Relaxed point defects in SrPdO3 (Pnma)

Each is one defect in a periodic cell, named by the atoms that it adds and removes. Nearby atoms may have rearranged, and its site needn't be the most stable one. Unless it was free, the lattice is the bulk crystal's, which may come from another functional.

O in place of one Pd atom (O49Pd15Sr16, charge -2, atomic moments summing to 1.8 μB), loosely relaxed in r2SCAN:
80
Lattice="0 0 11.1776 -5.5959 -7.9067 5.5888 5.5959 -7.9067 5.5888" pbc="T T T"
Sr -0.134 -1.867 2.569
Pd 2.793 -3.981 2.826
Pd -2.764 -3.942 2.827
O 1.125 -3.625 3.926
O -1.492 -3.441 4.303
O -0.302 -5.927 5.23
Pd -0.015 -7.911 5.596
Sr -2.839 -6.211 5.64
Pd -0.035 -3.953 5.595
Sr 3.227 -5.966 5.734
O 0.043 -1.967 6.094
O 1.648 -7.588 6.727
O 1.667 -4.313 6.706
O -4.032 -7.87 6.978
O 4.261 -7.727 7.24
O -1.129 -7.665 7.286
O -1.078 -4.139 7.317
O -2.733 -9.927 7.98
O 2.845 -9.877 8.011
Sr 0.255 -5.93 8.282
Sr -0.249 -9.902 8.432
Pd -2.769 -7.944 8.419
Pd 2.783 -7.894 8.436
Pd -2.791 -3.955 8.356
Sr -0.18 -1.894 8.558
O -2.923 -5.947 8.742
O 2.73 -5.922 8.833
O 1.173 -11.545 9.542
O 1.161 -3.669 9.516
O -4.428 -8.273 9.597
O 1.117 -8.271 9.575
O -1.677 -3.709 10.021
O -1.618 -11.569 10.057
O -1.646 -8.25 10.112
O 3.906 -8.097 10.108
O -0.099 -5.995 10.673
O 0.163 -13.677 11.054
Sr -3.088 -9.924 11.105
Sr 2.597 -9.854 11.122
Pd 0.06 -11.788 11.214
Pd -0.004 -7.899 11.175
Pd 5.594 -7.907 11.207
Sr -2.587 -5.951 11.17
Sr 3.094 -5.881 11.237
Pd -0.02 -4.023 11.156
O -0.097 -2.128 11.317
O 0.121 -9.808 11.667
O 1.763 -12.084 12.257
O 1.638 -7.494 12.264
O 1.621 -4.271 12.348
O -3.979 -7.528 12.383
O -1.107 -7.554 12.785
O -1.201 -4.355 12.752
O -1.103 -12.141 12.869
O 4.455 -7.574 12.87
O -2.773 -9.887 13.502
O 2.925 -9.873 13.533
Sr 0.216 -13.998 13.799
Pd -2.742 -7.916 13.931
Pd 2.701 -7.888 13.899
Pd -2.79 -11.864 13.971
Sr -0.274 -9.91 14.05
Sr 0.197 -5.9 14.002
O -2.743 -5.917 14.415
O 2.728 -5.944 14.475
O 1.09 -8.207 15.085
O 1.195 -11.486 15.153
O -4.156 -8.088 15.194
O 3.739 -8.248 15.526
O -1.626 -8.288 15.623
O 4.916 -7.572 15.635
O -1.677 -11.528 15.654
O 0.01 -13.835 16.283
Sr -3.185 -9.85 16.739
Pd 0.007 -11.869 16.764
Sr 2.598 -9.941 16.816
O 0.111 -9.891 17.21
O 1.66 -12.175 17.93
O -1.132 -12.217 18.435
Sr 0.301 -13.809 19.636

O in place of one Pd atom (O49Pd15Sr16, charge -1, atomic moments summing to 0.9 μB), loosely relaxed in r2SCAN:
80
Lattice="0 0 11.1776 -5.5959 -7.9067 5.5888 5.5959 -7.9067 5.5888" pbc="T T T"
Sr -0.14 -1.888 2.604
Pd 2.791 -3.98 2.826
Pd -2.772 -3.936 2.821
O 1.127 -3.63 3.93
O -1.516 -3.454 4.313
O -0.286 -5.929 5.212
Pd -0.04 -3.96 5.589
Sr -2.799 -6.177 5.659
Sr 3.191 -5.955 5.729
O 0.038 -1.968 6.07
O 1.641 -7.589 6.727
O 1.65 -4.314 6.714
O -4.019 -7.867 6.972
O 4.259 -7.747 7.224
O -1.136 -7.662 7.276
O -1.092 -4.165 7.304
O -2.718 -9.923 7.993
O 2.83 -9.879 7.991
Sr 0.244 -5.94 8.304
Sr -0.236 -9.885 8.426
Pd -2.762 -7.939 8.421
Pd 2.783 -7.901 8.424
Pd -2.796 -3.96 8.355
Pd 2.801 -3.958 8.376
Sr -0.164 -1.937 8.512
O -2.924 -5.948 8.744
O 2.743 -5.925 8.815
O 1.16 -11.551 9.534
O 1.16 -3.686 9.528
O -4.428 -8.273 9.594
O 1.115 -8.245 9.584
O -1.679 -3.716 10.028
O -1.639 -11.587 10.062
O -1.637 -8.248 10.121
O 3.903 -8.102 10.102
O -0.092 -5.996 10.72
O 0.158 -13.698 11.07
Sr -3.086 -9.926 11.102
Sr 2.592 -9.857 11.134
Pd 0.035 -11.793 11.197
Pd -0.007 -7.918 11.198
Pd 5.588 -7.904 11.197
Sr -2.599 -5.942 11.167
Sr 3.079 -5.885 11.227
Pd -0.023 -4.026 11.169
O -0.086 -2.137 11.325
O 0.112 -9.827 11.672
O 1.739 -12.087 12.261
O 1.645 -7.512 12.299
O -4 -7.504 12.386
O 1.624 -4.262 12.352
O -1.131 -7.564 12.818
O -1.197 -4.339 12.771
O -1.111 -12.142 12.861
O 4.46 -7.565 12.869
O -2.809 -9.885 13.504
O 2.95 -9.875 13.549
Sr 0.207 -13.998 13.813
Pd -2.779 -7.905 13.92
Pd 2.734 -7.889 13.917
Sr 0.209 -5.91 13.991
Sr -0.282 -9.895 14.056
O -2.768 -5.913 14.419
O 2.737 -5.942 14.467
O 1.185 -11.49 15.138
O 1.128 -8.225 15.114
O -4.156 -8.126 15.224
O 3.86 -8.204 15.522
O -1.675 -11.533 15.637
O -1.641 -8.28 15.615
O 5.023 -7.529 15.622
O 0.002 -13.831 16.282
Pd 0.004 -11.863 16.748
Sr -3.143 -9.884 16.763
Sr 2.584 -9.912 16.777
Pd -0.02 -7.909 16.767
O 0.102 -9.887 17.196
O 1.658 -12.158 17.916
O -1.146 -12.192 18.418
Sr 0.292 -13.755 19.586

O in place of one Pd atom (O49Pd15Sr16, charge -3, atomic moments summing to 0.9 μB), loosely relaxed in r2SCAN:
80
Lattice="0 0 11.1776 -5.5959 -7.9067 5.5888 5.5959 -7.9067 5.5888" pbc="T T T"
Sr -0.139 -1.856 2.561
Pd 2.792 -3.984 2.826
Pd -2.762 -3.94 2.826
O 1.124 -3.616 3.927
O -1.499 -3.438 4.314
O -0.307 -5.926 5.228
Pd -0.015 -7.911 5.595
Sr -2.849 -6.215 5.632
Pd -0.034 -3.951 5.598
Sr 3.244 -5.973 5.736
O 0.052 -1.965 6.103
O 1.655 -7.59 6.718
O 1.671 -4.315 6.702
O -4.029 -7.86 6.978
O 4.274 -7.712 7.245
O -1.127 -7.674 7.287
O -1.074 -4.147 7.32
O -2.739 -9.931 7.97
O 2.854 -9.875 8.014
Sr 0.257 -5.943 8.294
Sr -0.253 -9.901 8.439
Pd -2.767 -7.948 8.422
Pd 2.785 -7.894 8.434
Pd -2.789 -3.957 8.358
Sr -0.181 -1.887 8.574
O -2.908 -5.951 8.751
O 2.722 -5.923 8.832
O 1.173 -11.542 9.544
O 1.163 -3.664 9.519
O -4.427 -8.28 9.601
O 1.105 -8.27 9.55
O -1.673 -3.7 10.02
O -1.615 -11.567 10.056
O -1.638 -8.265 10.109
O 3.9 -8.102 10.111
O -0.094 -5.994 10.659
O 0.168 -13.688 11.048
Sr -3.076 -9.921 11.112
Sr 2.57 -9.85 11.117
Pd 0.059 -11.791 11.215
Pd 0.002 -7.907 11.173
Pd 5.591 -7.904 11.208
Sr -2.55 -5.961 11.178
Sr 3.084 -5.881 11.229
Pd -0.021 -4.016 11.161
O -0.101 -2.109 11.321
O 0.114 -9.82 11.686
O 1.762 -12.094 12.261
O 1.647 -7.501 12.25
O -3.975 -7.525 12.376
O 1.606 -4.297 12.362
O -1.097 -7.546 12.791
O -1.198 -4.345 12.756
O -1.104 -12.148 12.87
O 4.453 -7.567 12.87
O -2.772 -9.885 13.507
O 2.925 -9.874 13.527
Sr 0.228 -13.996 13.791
Pd -2.744 -7.911 13.926
Pd 2.697 -7.891 13.894
Pd -2.791 -11.864 13.973
Sr -0.287 -9.899 14.046
Sr 0.192 -5.907 13.992
O -2.744 -5.914 14.409
O 2.721 -5.945 14.476
O 1.19 -11.483 15.147
O 1.081 -8.198 15.076
O -4.163 -8.078 15.199
O 3.729 -8.249 15.523
O -1.633 -8.284 15.628
O 4.911 -7.574 15.632
O -1.682 -11.52 15.662
O -0.004 -13.834 16.275
Sr -3.214 -9.836 16.729
Pd 0.01 -11.87 16.762
Sr 2.615 -9.94 16.823
O 0.128 -9.892 17.211
O 1.664 -12.182 17.927
O -1.132 -12.221 18.435
Sr 0.306 -13.815 19.644

Sr in place of one O atom (O47Pd16Sr17, charge +2), loosely relaxed in r2SCAN:
80
Lattice="0 0 11.1776 -5.5959 -7.9067 5.5888 5.5959 -7.9067 5.5888" pbc="T T T"
Sr -0.282 -1.996 2.84
Pd 2.735 -3.99 2.866
O 1.122 -3.572 3.875
O -1.656 -3.793 4.453
O 0.118 -5.976 5.088
Pd 0.098 -3.98 5.508
Pd 0.021 -7.927 5.609
Sr -2.503 -5.959 5.624
Sr 2.968 -5.935 5.587
O -0.093 -1.982 5.922
O -3.946 -7.618 6.7
O 1.742 -4.202 6.7
O 1.637 -7.564 6.79
O 4.338 -7.922 7.126
O -0.889 -4.419 7.059
O -1.143 -7.541 7.246
O -2.645 -9.905 7.957
Pd -2.5 -3.985 8.081
O 2.792 -9.877 8.204
Sr -0.172 -1.954 8.343
Pd -2.801 -7.894 8.376
Pd 2.774 -7.848 8.429
Sr 0.362 -5.934 8.357
Sr -0.209 -9.854 8.528
O -2.964 -5.89 8.766
O 2.97 -5.873 8.786
O 1.135 -11.626 9.541
O -4.484 -8.18 9.482
O 1.145 -8.104 9.535
O 1.169 -3.632 9.522
O -1.676 -8.161 10.026
O 3.932 -8.129 10.035
O -1.723 -3.679 9.959
O -1.697 -11.567 10.095
O -0.048 -5.902 10.744
O -0.167 -13.846 10.799
Sr 2.614 -9.886 11.058
Sr -3.111 -9.84 11.082
Pd -0.012 -7.878 11.143
Pd -0.013 -3.92 11.134
Pd -0.006 -11.883 11.176
Sr -2.514 -5.988 11.264
Sr 2.951 -6.001 11.251
O 0.141 -9.874 11.445
O 0.029 -1.968 11.557
O -3.986 -7.583 12.328
O 1.674 -4.166 12.275
O 1.497 -7.54 12.433
O 1.435 -12.218 12.578
O -1.248 -4.183 12.736
O -1.218 -7.564 12.754
O 4.403 -7.595 12.785
O -1.031 -12 12.921
O -2.818 -9.85 13.501
O 2.589 -9.928 13.559
Sr 0.02 -14.116 13.801
Sr -0.305 -9.585 13.761
Sr 0.115 -5.827 13.877
Pd -2.752 -11.802 13.958
Pd -2.809 -7.896 13.961
Pd 2.769 -7.938 13.962
O 2.514 -5.976 14.438
O -2.784 -5.946 14.38
O -4.403 -8.245 15.129
Sr 1.276 -11.662 15.321
O 1.312 -8.498 15.302
O -1.306 -11.401 15.397
O 4.077 -8.281 15.452
O -1.61 -8.215 15.592
O -0.006 -13.721 16.359
Pd -0.018 -15.758 16.727
Sr -3.056 -9.872 16.701
Pd -5.564 -7.896 16.709
Sr 2.92 -9.663 17.032
Pd -0.387 -11.764 17.139
O 0.217 -9.864 17.227
O 1.548 -12.053 17.91
O -1.31 -12.461 18.703
Sr 0.29 -13.949 19.568
Pd 2.746 -11.886 19.564

Sr in place of one O atom (O47Pd16Sr17, charge +4), loosely relaxed in r2SCAN:
80
Lattice="0 0 11.1776 -5.5959 -7.9067 5.5888 5.5959 -7.9067 5.5888" pbc="T T T"
Sr -0.278 -2.073 2.784
Pd 2.736 -4.028 2.866
O 1.169 -3.585 3.981
O -1.632 -3.698 4.505
O -0.163 -5.908 5.178
Pd 0.04 -0.076 5.503
Pd 0.024 -7.825 5.608
Sr -2.643 -5.943 5.576
Sr 3.086 -5.923 5.622
Pd 0.054 -3.946 5.582
O 0.031 -2.022 6.034
O -3.935 -7.683 6.699
O 1.752 -4.249 6.72
O 1.653 -7.501 6.778
O 4.354 -7.992 7.098
O -1.076 -7.587 7.282
O -0.839 -4.193 7.315
O -2.481 -9.944 7.869
O 2.61 -9.871 8.112
Pd -2.582 -4.004 8.129
Pd 2.789 -11.867 8.392
Pd -2.743 -7.942 8.352
Pd 2.819 -7.867 8.389
Sr 0.375 -5.944 8.383
Sr -0.243 -1.921 8.427
Sr -0.051 -9.755 8.683
O 3.038 -5.907 8.715
O -2.97 -5.93 8.777
O -4.393 -8.364 9.474
O 1.153 -3.64 9.519
O 1.188 -11.635 9.587
O 1.283 -8.061 9.647
O 4.047 -8.268 9.923
O -1.585 -11.549 10.014
O -1.624 -8.177 10.033
O -1.788 -3.761 9.992
O -0.016 -13.829 10.74
O -0.02 -5.925 10.77
Sr -3.009 -9.884 11.143
Sr 2.645 -9.813 11.144
Sr 3.033 -5.989 11.141
Pd -0.036 -3.96 11.137
Pd 0.026 -11.882 11.201
Pd 0.028 -7.879 11.199
Sr -2.445 -6.063 11.323
O 0.16 -9.876 11.514
O -0.087 -1.985 11.472
O -3.947 -7.652 12.32
O 1.657 -4.139 12.279
O 1.597 -7.51 12.382
O 1.44 -12.225 12.605
O 4.413 -7.621 12.715
O -1.137 -7.654 12.824
O -1.199 -4.221 12.774
O -1.044 -12.086 12.921
O -2.738 -9.874 13.562
O 2.592 -9.93 13.663
Sr 0.065 -14.212 13.794
Sr -0.213 -9.724 13.888
Pd 2.793 -7.879 13.933
Sr 0.134 -5.902 13.946
Pd -2.765 -11.821 13.972
Pd -2.781 -7.92 13.974
O -2.712 -5.941 14.333
O 2.551 -5.955 14.478
O -4.444 -8.149 15.066
O 1.262 -8.246 15.19
O -1.386 -11.617 15.513
O 4.018 -8.126 15.502
O -1.61 -8.246 15.621
Sr 1.076 -12.059 15.751
O 0.084 -13.995 16.355
Sr -3.246 -9.821 16.614
Pd -5.572 -7.877 16.683
O 0.349 -9.753 16.864
Sr 2.885 -9.655 16.912
Pd -0.826 -11.111 17.404
O 1.516 -12.008 18.061
O -1.427 -12.472 18.494
Sr 0.31 -13.887 19.434

Sr in place of one O atom (O47Pd16Sr17, charge +3, atomic moments summing to 0.9 μB), loosely relaxed in r2SCAN:
80
Lattice="0 0 11.1776 -5.5959 -7.9067 5.5888 5.5959 -7.9067 5.5888" pbc="T T T"
Sr -0.279 -2.078 2.79
Pd 2.727 -4.035 2.874
O 1.159 -3.571 3.996
O -1.647 -3.7 4.51
O -0.154 -5.91 5.183
Pd 0.05 -0.072 5.502
Pd 0.043 -7.837 5.588
Sr -2.619 -5.951 5.583
Sr 3.083 -5.917 5.63
Pd 0.036 -3.945 5.593
O 0.003 -2.017 6.044
O -3.927 -7.688 6.693
O 1.742 -4.253 6.718
O 1.663 -7.515 6.764
O 4.359 -7.993 7.097
O -1.07 -7.579 7.272
O -0.841 -4.185 7.33
O -2.476 -9.95 7.869
O 2.596 -9.87 8.107
Pd -2.59 -4.008 8.137
Pd -2.737 -7.948 8.347
Pd 2.78 -11.865 8.392
Pd 2.824 -7.871 8.388
Sr 0.387 -5.945 8.362
Sr -0.248 -1.921 8.427
Sr -0.061 -9.735 8.698
O 3.044 -5.908 8.709
O -2.972 -5.934 8.777
O -4.395 -8.36 9.464
O 1.153 -3.639 9.518
O 1.183 -11.614 9.589
O 1.285 -8.048 9.646
O 4.06 -8.287 9.91
O -1.591 -11.545 10.02
O -1.629 -8.177 10.041
O -1.792 -3.756 9.997
O -0.019 -13.832 10.737
O -0.029 -5.925 10.757
Sr -3.035 -9.887 11.141
Sr 2.649 -9.809 11.147
Sr 3.061 -5.976 11.132
Pd -0.034 -3.964 11.138
Pd 0.023 -11.883 11.202
Pd 0.03 -7.875 11.203
Sr -2.451 -6.056 11.316
O 0.159 -9.875 11.524
O -0.076 -1.988 11.476
O -3.944 -7.643 12.319
O 1.656 -4.146 12.28
O 1.611 -7.503 12.368
O 1.445 -12.236 12.597
O 4.419 -7.611 12.715
O -1.134 -7.644 12.825
O -1.202 -4.225 12.775
O -1.043 -12.09 12.926
O -2.746 -9.873 13.555
O 2.596 -9.928 13.664
Sr 0.069 -14.222 13.796
Sr -0.229 -9.726 13.902
Pd 2.796 -7.875 13.929
Pd -2.762 -11.821 13.974
Pd -2.778 -7.919 13.972
Sr 0.132 -5.9 13.962
O -2.714 -5.94 14.339
O 2.543 -5.954 14.488
O -4.44 -8.158 15.067
O 1.248 -8.227 15.163
O -1.4 -11.58 15.53
O 4.014 -8.122 15.508
O -1.612 -8.236 15.62
Sr 1.048 -12.054 15.73
O 0.078 -13.982 16.346
Sr -3.219 -9.838 16.61
Pd -5.566 -7.883 16.682
O 0.357 -9.78 16.804
Sr 2.88 -9.656 16.907
Pd -0.764 -11.128 17.475
O 1.504 -12.016 18.053
O -1.435 -12.507 18.507
Sr 0.314 -13.893 19.434

Sr in place of one Pd atom (O48Pd15Sr17, charge -2), loosely relaxed in r2SCAN:
80
Lattice="0 0 11.1776 -5.5959 -7.9067 5.5888 5.5959 -7.9067 5.5888" pbc="T T T"
Sr -0.256 -1.959 2.81
O 1.133 -3.644 3.931
O -1.658 -3.634 4.442
O -0.091 -5.93 5.174
Sr -2.598 -5.969 5.614
Sr 3.064 -5.914 5.624
Pd -0.02 -3.955 5.588
Pd 0.001 -0.002 5.587
O 0.009 -1.98 6.026
O 1.663 -7.611 6.726
O 1.638 -4.276 6.733
O -3.84 -7.644 6.943
O -1.163 -4.28 7.226
O -1.084 -7.629 7.286
O 4.262 -7.613 7.363
O -2.768 -9.88 7.969
O 2.845 -9.87 7.989
Sr 0.25 -5.92 8.325
Sr -0.26 -9.875 8.409
Pd -2.709 -7.895 8.45
Pd -2.799 -3.955 8.382
Pd 2.797 -3.956 8.382
Pd 2.739 -7.875 8.47
Sr -0.265 -1.961 8.451
O -2.829 -5.921 8.844
O 2.677 -5.911 8.881
O 1.152 -11.487 9.517
O 1.08 -8.268 9.545
O -4.44 -8.213 9.533
O 1.173 -3.623 9.558
O -1.656 -11.493 10.025
O -1.622 -3.63 10.01
O -1.642 -8.272 10.12
O 3.918 -8.204 10.076
O -0.108 -5.999 10.66
O -0.01 -13.616 10.799
Sr -3.097 -9.888 11.1
Sr 2.522 -9.867 11.118
Pd -0.001 -11.757 11.157
Pd 0.001 -7.908 11.177
Sr -2.522 -5.951 11.235
Pd 0 -4.061 11.197
Sr 0 -0.003 11.177
Sr 3.097 -5.93 11.252
O 0.011 -2.202 11.557
O 0.108 -9.818 11.692
O 1.644 -7.548 12.234
O 1.623 -12.187 12.342
O -3.918 -7.614 12.277
O 1.655 -4.328 12.328
O -1.173 -12.195 12.796
O -1.08 -7.551 12.808
O 4.441 -7.606 12.819
O -1.155 -4.334 12.835
O -2.678 -9.907 13.472
O 2.829 -9.896 13.509
Sr 0.264 -13.857 13.902
Pd -2.74 -7.942 13.883
Pd 2.713 -7.923 13.905
Sr 0.259 -5.943 13.944
Sr -0.251 -9.898 14.027
Pd -2.798 -3.955 13.971
Pd 2.797 -3.956 13.971
O -2.847 -5.948 14.363
O 2.769 -5.938 14.384
O -4.262 -8.205 14.991
O 1.164 -11.535 15.129
O 1.084 -8.188 15.065
O 3.84 -8.173 15.412
O -1.639 -11.544 15.62
O -1.663 -8.207 15.627
O -0.008 -13.838 16.327
Sr -3.063 -9.905 16.729
Sr 2.597 -9.849 16.738
Pd 0.018 -11.862 16.765
Pd 0 -7.909 16.765
O 0.088 -9.887 17.179
O 1.659 -12.181 17.909
O -1.134 -12.175 18.422
Sr 0.254 -13.86 19.545

Pd in place of one O atom (O47Pd17Sr16, charge +2), loosely relaxed in r2SCAN:
80
Lattice="0 0 11.1776 -5.5959 -7.9067 5.5888 5.5959 -7.9067 5.5888" pbc="T T T"
Pd 2.764 -3.951 2.848
Sr -0.201 -1.99 2.823
O 1.106 -3.659 3.957
O -1.757 -3.777 4.483
O 0 -5.944 5.17
Pd -0.036 -3.963 5.526
Pd -0.015 -7.896 5.633
Sr -2.561 -6.01 5.589
Sr 2.964 -5.865 5.618
O -0.11 -1.918 5.885
O 1.632 -4.162 6.703
O -3.996 -7.632 6.76
O 1.585 -7.53 6.79
O 4.222 -7.596 6.998
O -1.052 -4.225 7.177
O -1.184 -7.563 7.27
O -2.845 -9.86 8.016
O 2.917 -9.887 8.064
Sr -0.154 -1.947 8.294
Pd -2.825 -7.903 8.439
Pd 2.77 -7.891 8.39
Sr 0.252 -5.918 8.368
Pd 2.77 -3.936 8.365
Sr -0.312 -9.857 8.473
O -2.857 -5.858 8.783
O 2.83 -5.911 8.766
O 1.1 -11.624 9.42
O 1.145 -8.204 9.516
O -4.514 -8.127 9.468
O 1.082 -3.648 9.518
O -1.658 -11.517 10.043
O 3.963 -8.079 9.99
O -1.927 -3.76 10.035
O -1.672 -8.166 10.116
O -0.123 -13.85 10.733
O 0.091 -5.956 10.804
Sr 2.639 -9.82 11.035
Pd 0.014 -11.865 11.129
Sr -3.112 -9.888 11.128
Pd -0.009 -0.014 11.13
Pd 0.084 -7.967 11.2
Sr 3.01 -5.867 11.191
Pd -0.038 -3.965 11.187
O 0.193 -9.925 11.579
O -0.11 -1.984 11.576
Sr -2.16 -6.248 11.745
O 1.564 -12.314 12.326
O 1.684 -7.547 12.316
O 1.633 -4.172 12.289
O -3.982 -7.645 12.373
O 4.395 -7.48 12.705
O -1.118 -12.076 12.841
O -1.085 -4.273 12.896
O -0.98 -7.863 12.983
O -2.81 -9.909 13.544
O 2.612 -9.854 13.467
Sr 0.059 -13.991 13.748
Pd 2.842 -11.788 13.74
Pd 2.82 -7.901 13.936
Sr -0.177 -9.934 14.019
Pd -2.768 -7.987 14.046
Sr 0.326 -5.968 13.982
Pd -2.774 -3.962 13.968
O -2.724 -5.981 14.328
O 2.785 -5.942 14.403
O -4.452 -8.192 15.095
O 1.248 -8.292 15.222
O 4.104 -8.347 15.405
O -1.661 -11.417 15.58
O -1.658 -8.282 15.685
Pd 1.901 -12.703 15.875
O 0.125 -13.648 16.253
Pd 0.023 -15.759 16.722
Pd -0.166 -11.702 16.83
Sr -3.144 -9.885 16.762
Sr 2.71 -9.666 16.862
O 0.169 -9.817 17.254
O 1.635 -12.117 17.818
O -1.272 -12.124 18.482
Sr 0.239 -13.844 19.508

Pd in place of one O atom (O47Pd17Sr16, charge +4), loosely relaxed in r2SCAN:
80
Lattice="0 0 11.1776 -5.5959 -7.9067 5.5888 5.5959 -7.9067 5.5888" pbc="T T T"
Pd -2.757 -3.965 2.812
Pd 2.768 -3.935 2.811
Sr -0.173 -2.02 2.827
O 1.165 -3.682 3.977
O -1.759 -3.787 4.516
O -0.056 -5.942 5.175
Pd -0.019 -3.974 5.544
Pd -0.025 -7.892 5.643
Sr -2.638 -6.013 5.584
Sr 2.941 -5.858 5.596
O -0.154 -1.931 5.858
O 1.653 -4.141 6.701
O -4.021 -7.638 6.783
O 1.555 -7.521 6.812
O 4.144 -7.607 6.917
O -1 -4.15 7.249
O -1.208 -7.544 7.257
O -2.814 -9.858 7.983
O 2.963 -9.893 8.067
Pd -2.714 -3.884 8.115
Sr -0.071 -1.911 8.28
Pd -2.828 -7.907 8.436
Pd 2.774 -7.905 8.377
Sr 0.233 -5.94 8.411
Pd 2.754 -3.947 8.384
Sr -0.271 -9.834 8.463
O -2.947 -5.845 8.748
O 2.799 -5.916 8.76
O 1.107 -11.634 9.418
O 1.167 -8.206 9.529
O -4.513 -8.14 9.459
O 1.078 -3.651 9.539
O -1.627 -11.487 9.988
O 3.967 -8.001 9.985
O -1.909 -3.798 10.02
O -1.668 -8.125 10.104
O -0.128 -13.851 10.753
O 0.102 -5.956 10.84
Sr 2.662 -9.772 11.047
Pd 0.012 -11.864 11.113
Sr -3.054 -9.88 11.143
Pd -5.555 -7.882 11.121
Pd -0.009 -0.017 11.145
Pd 0.084 -7.97 11.198
Sr 2.985 -5.909 11.181
Pd -0.026 -3.966 11.214
O 0.19 -9.926 11.555
O -0.119 -1.986 11.589
Sr -2.164 -6.254 11.756
O 1.687 -7.578 12.319
O 1.663 -4.157 12.277
O 1.466 -12.277 12.43
O -3.986 -7.678 12.375
O 4.395 -7.513 12.682
O -1.158 -12.08 12.826
O -1.073 -4.299 12.912
O -0.986 -7.875 12.975
O 2.541 -9.874 13.52
O -2.833 -9.908 13.569
Sr -0.017 -14.021 13.761
Pd 2.835 -7.911 13.934
Sr -0.153 -9.934 13.997
Sr 0.341 -6.009 13.985
Pd -2.752 -7.988 14.052
O -2.819 -5.974 14.325
O 2.818 -5.944 14.378
O -4.419 -8.173 15.129
O 1.25 -8.253 15.222
O 4.159 -8.353 15.355
O -1.624 -11.385 15.549
O -1.66 -8.251 15.692
Pd 1.917 -12.708 15.892
O 0.141 -13.658 16.262
Sr -3.151 -9.863 16.733
Sr 2.742 -9.643 16.845
Pd -0.201 -11.73 16.868
O 0.187 -9.828 17.209
O 1.63 -12.035 17.776
O -1.231 -12.18 18.47
Sr 0.228 -13.895 19.534

Pd in place of one O atom (O47Pd17Sr16, charge +3, atomic moments summing to 0.9 μB), loosely relaxed in r2SCAN:
80
Lattice="0 0 11.1776 -5.5959 -7.9067 5.5888 5.5959 -7.9067 5.5888" pbc="T T T"
Pd 2.767 -3.951 2.837
Sr -0.187 -1.998 2.823
O 1.118 -3.679 3.966
O -1.762 -3.769 4.494
O -0.027 -5.932 5.169
Pd -0.035 -3.956 5.53
Pd -0.017 -7.888 5.637
Sr -2.59 -6.01 5.587
Sr 2.956 -5.866 5.611
O -0.122 -1.922 5.885
O 1.636 -4.153 6.695
O -4.001 -7.637 6.765
O 1.577 -7.528 6.796
O 4.199 -7.593 6.972
O -1.039 -4.215 7.204
O -1.192 -7.561 7.265
O -2.843 -9.861 8.008
O 2.941 -9.889 8.058
Pd -2.728 -3.885 8.137
Sr -0.129 -1.932 8.298
Pd -2.826 -7.906 8.437
Pd 2.773 -7.896 8.386
Sr 0.243 -5.934 8.39
Pd 2.759 -3.939 8.368
Sr -0.299 -9.849 8.459
O -2.892 -5.85 8.768
O 2.809 -5.914 8.764
O 1.109 -11.614 9.424
O 1.153 -8.209 9.519
O -4.515 -8.126 9.462
O 1.074 -3.654 9.52
O -1.649 -11.508 10.026
O 3.962 -8.056 9.992
O -1.905 -3.777 10.029
O -1.668 -8.152 10.109
O -0.12 -13.85 10.736
O 0.101 -5.958 10.822
Sr 2.637 -9.802 11.042
Pd 0.013 -11.864 11.122
Sr -3.09 -9.884 11.134
Pd -5.565 -7.864 11.127
Pd -0.008 -0.013 11.135
Pd 0.088 -7.971 11.2
Sr 3.01 -5.883 11.185
Pd -0.026 -3.966 11.203
O 0.182 -9.927 11.577
O -0.118 -1.985 11.58
Sr -2.154 -6.258 11.751
O 1.691 -7.56 12.314
O 1.651 -4.169 12.283
O 1.528 -12.307 12.365
O -3.979 -7.659 12.367
O 4.404 -7.496 12.702
O -1.134 -12.078 12.837
O -1.079 -4.288 12.901
O -0.98 -7.868 12.982
O 2.568 -9.866 13.493
O -2.814 -9.907 13.552
Sr 0.037 -13.999 13.755
Pd 2.829 -7.905 13.934
Sr -0.177 -9.933 14.02
Pd -2.765 -7.986 14.049
Sr 0.336 -5.986 13.984
Pd -2.764 -3.961 13.972
O -2.778 -5.975 14.331
O 2.8 -5.946 14.396
O -4.441 -8.189 15.107
O 1.249 -8.269 15.219
O 4.121 -8.346 15.391
O -1.676 -11.414 15.574
O -1.654 -8.272 15.682
Pd 1.928 -12.712 15.893
O 0.139 -13.651 16.252
Pd -0.182 -11.707 16.824
Sr -3.146 -9.871 16.753
Sr 2.719 -9.658 16.852
O 0.169 -9.815 17.224
O 1.629 -12.08 17.804
O -1.254 -12.129 18.484
Sr 0.24 -13.856 19.512
